Relaxed point defects in Sb8Br16MgCd3Si2 (P-3m1)

Each is one defect in a periodic cell, named by the atoms that it adds and removes. Nearby atoms may have rearranged, and its site needn't be the most stable one. Unless it was free, the lattice is the bulk crystal's, which may come from another functional.

One interstitial H atom (Br96Cd18HMg6Sb48Si12, charge -1), relaxed in r2SCAN+rVV10:
181
Lattice="12.1142 6.9941 0 0 13.9883 0 0 0 34.8184" pbc="T T T"
Sb 0.013 4.653 1.575
Sb 4.047 4.657 1.585
Sb 2.036 8.148 1.577
Sb 6.066 8.148 1.583
Sb 10.109 8.151 1.57
Sb 0.011 11.65 1.573
Sb 4.048 11.651 1.57
Sb 8.088 11.653 1.582
Sb 2.034 15.147 1.582
Sb 6.073 15.145 1.585
Sb 10.101 15.148 1.577
Sb 8.086 18.643 1.576
Sb 2.033 3.488 3.229
Sb 0.014 6.986 3.216
Sb 4.054 6.984 3.236
Sb 8.098 6.985 3.221
Sb 2.035 10.481 3.217
Sb 6.069 10.483 3.22
Sb 10.113 10.478 3.22
Sb 0.015 13.979 3.221
Sb 4.056 13.975 3.226
Sb 8.096 13.979 3.235
Sb 6.074 17.477 3.226
Sb 10.113 17.479 3.221
Br 4.04 4.588 6.546
Br 8.084 4.668 6.508
Br 1.943 8.183 6.53
Br 6.128 8.176 6.532
Br 10.045 8.2 6.54
Br 0.01 11.593 6.539
Br 4.036 11.635 6.484
Br 8.06 11.58 6.527
Br 12.096 11.667 6.485
Br 2.08 15.188 6.538
Br 5.994 15.194 6.544
Br 10.147 15.207 6.532
Cd 4.035 9.32 8.045
Cd 10.089 12.825 8.044
Cd 0.008 2.341 8.073
Mg 4.032 2.327 8.103
Cd 2.013 5.818 8.075
Cd 6.052 5.815 8.087
Cd 10.101 5.833 8.066
Mg 8.073 9.323 8.053
Cd 2.032 12.826 8.072
Cd 6.046 12.824 8.068
Cd 8.062 16.324 8.087
Mg 12.111 16.32 8.054
Br 2.05 3.477 9.541
Br 8.08 7.063 9.544
Br 1.959 10.45 9.536
Br 6.114 10.45 9.533
Br 10.027 10.461 9.535
Br 4.04 14.024 9.539
Br 12.105 14.059 9.536
Br 10.157 17.456 9.544
Br 6.003 3.466 9.559
Br 4.033 7.021 9.588
Br 12.112 6.993 9.606
Br 8.097 13.971 9.585
Br 3.941 4.665 12.519
Br 6.023 15.073 12.524
Br 2.679 15.521 12.625
Br 1.769 8.224 12.734
Br 6.282 8.251 12.722
Br 9.874 8.332 12.727
Br 0.036 11.381 12.73
Br 8.011 11.415 12.731
Br 10.279 15.306 12.728
Br 8.129 4.702 12.859
Br 4.014 11.646 12.892
Br 12.094 11.629 12.894
Si 8.053 9.335 13.44
Si 12.104 16.297 13.443
Si 4.593 16.638 13.515
H 5.799 3.352 14.01
Si 8.032 4.65 15.048
Si 12.104 11.629 15.08
Si 4.013 11.658 15.078
Br 8.052 9.334 15.632
Br 12.104 16.298 15.635
Br 3.905 16.24 15.661
Br 1.782 5.649 15.837
Br 6.251 5.7 15.786
Br 9.819 5.682 15.842
Br 4.046 9.579 15.82
Br 12.055 9.57 15.837
Br 2.204 12.648 15.829
Br 5.785 12.704 15.838
Br 10.321 12.701 15.818
Br 8.048 16.575 15.796
Br 4.054 4.411 18.977
Br 1.784 8.292 18.967
Br 6.29 8.281 18.971
Br 9.871 8.285 18.979
Br 8.076 11.384 18.968
Br 2.26 15.291 18.965
Br 5.849 15.287 18.979
Br 10.317 15.289 18.971
Br 12.111 18.389 18.978
Br 0.007 4.661 19.166
Br 4.041 11.659 19.165
Br 8.076 18.648 19.16
Si 8.077 9.318 19.707
Si 4.054 16.326 19.687
Si 12.109 16.319 19.707
Si 0.003 4.662 21.347
Si 4.04 11.655 21.346
Si 8.077 18.649 21.341
Br 8.073 9.324 21.908
Br 4.044 16.322 21.894
Br 12.113 16.314 21.907
Br 0.003 2.59 22.087
Br 1.797 5.701 22.087
Br 6.283 5.699 22.083
Br 4.039 9.58 22.082
Br 2.245 12.692 22.087
Br 5.836 12.689 22.087
Br 10.319 12.692 22.083
Br 8.079 16.577 22.084
Br 9.873 19.687 22.08
Br 0 0.001 25.221
Br 4.038 6.996 25.221
Br 8.077 13.989 25.222
Br 1.962 3.531 25.282
Br 6.115 3.53 25.281
Br 0.001 6.93 25.283
Br 8.077 6.93 25.282
Br 2.076 10.524 25.283
Br 6 10.525 25.283
Br 10.151 10.524 25.282
Br 4.039 13.924 25.282
Br 10.04 17.519 25.282
Cd 2.022 1.168 26.775
Mg 0.001 4.663 26.772
Cd 4.038 4.661 26.774
Mg 8.076 4.664 26.771
Cd 2.018 8.161 26.776
Cd 6.059 8.161 26.777
Cd 10.094 8.162 26.775
Cd 0 11.656 26.777
Mg 4.038 11.658 26.772
Cd 8.076 11.656 26.777
Cd 6.056 15.156 26.774
Cd 10.097 15.156 26.777
Br 4.038 2.333 28.328
Br 1.957 5.794 28.286
Br 6.118 5.794 28.286
Br 10.033 5.795 28.286
Br 0 9.326 28.329
Br 8.076 9.326 28.33
Br 4.037 9.398 28.287
Br 12.113 9.397 28.286
Br 2.079 12.789 28.287
Br 5.995 12.789 28.286
Br 10.156 12.788 28.287
Br 8.075 16.392 28.286
Sb 2.005 3.501 31.625
Sb 6.038 3.505 31.621
Sb 4.022 7.003 31.621
Sb 8.059 7.002 31.626
Sb 12.097 7.002 31.622
Sb 2 10.498 31.625
Sb 6.045 10.497 31.628
Sb 10.078 10.496 31.628
Sb 4.022 13.996 31.626
Sb 8.06 13.994 31.622
Sb 12.097 13.995 31.624
Sb 10.082 17.49 31.627
Sb 4.029 2.337 33.273
Sb 2.009 5.833 33.267
Sb 6.043 5.833 33.267
Sb 10.085 5.833 33.27
Sb 4.027 9.331 33.27
Sb 8.065 9.329 33.277
Sb 12.105 9.329 33.271
Sb 2.005 12.829 33.268
Sb 6.047 12.828 33.272
Sb 10.083 12.829 33.27
Sb 8.061 16.326 33.268
Sb 12.104 16.322 33.274
